Relaxed structures from a DFT study of the gas-phase abstraction HfI4 + SiH3 → HfI3 + SiH3I

They can include metastable forms and fragments. Learned potentials proposed many of the starting structures.

The reactants' complex (3 H, 1 Hf, 4 I and 1 Si atoms, doublet), relaxed in ωB97X-D3(BJ):
9
pbc="F F F"
Hf 0.677 -1.199 0.277
I -1.412 -1.177 1.92
I -0.016 -1.351 -2.284
I 2.425 0.741 0.776
I 1.972 -3.464 0.795
Si -0.746 1.319 -0.303
H -0.009 2.023 -1.379
H -2.122 0.981 -0.739
H -0.769 2.128 0.938
